Relaxed crystal structures

Ge5Te6 (C2/c), relaxed in r2SCAN:
{"group": "C2/c", "cell": {"a": 7.334, "b": 12.521, "c": 15.334, "beta": 101.31}, "sites": [["Ge", "4e", 0, 0.2266, 0.25], ["Ge", "8f", 0.2255, 0.249, 0.9195], ["Ge", "8f", 0.2351, 0.4124, 0.506], ["Te", "8f", 0.1185, 0.4205, 0.1277], ["Te", "8f", 0.1276, 0.0827, 0.1375], ["Te", "8f", 0.142, 0.2503, 0.6176]]}

Ge5Te6 (R-3m), relaxed in HSEsol:
{"group": "R-3m", "cell": {"a": 4.01, "c": 62.423}, "sites": [["Ge", "3a", 0, 0, 0], ["Ge", "6c", 0, 0, 0.2749], ["Ge", "6c", 0, 0, 0.4516], ["Te", "6c", 0, 0, 0.0834], ["Te", "6c", 0, 0, 0.1915], ["Te", "6c", 0, 0, 0.3606]]}

Ge5Te6 (C2/c), relaxed in HSEsol:
{"group": "C2/c", "cell": {"a": 7.233, "b": 12.249, "c": 14.993, "beta": 101.33}, "sites": [["Ge", "4e", 0, 0.2344, 0.25], ["Ge", "8f", 0.2266, 0.2501, 0.9186], ["Ge", "8f", 0.2413, 0.4143, 0.5032], ["Te", "8f", 0.1183, 0.4203, 0.1323], ["Te", "8f", 0.1251, 0.0792, 0.1371], ["Te", "8f", 0.142, 0.25, 0.6174]]}
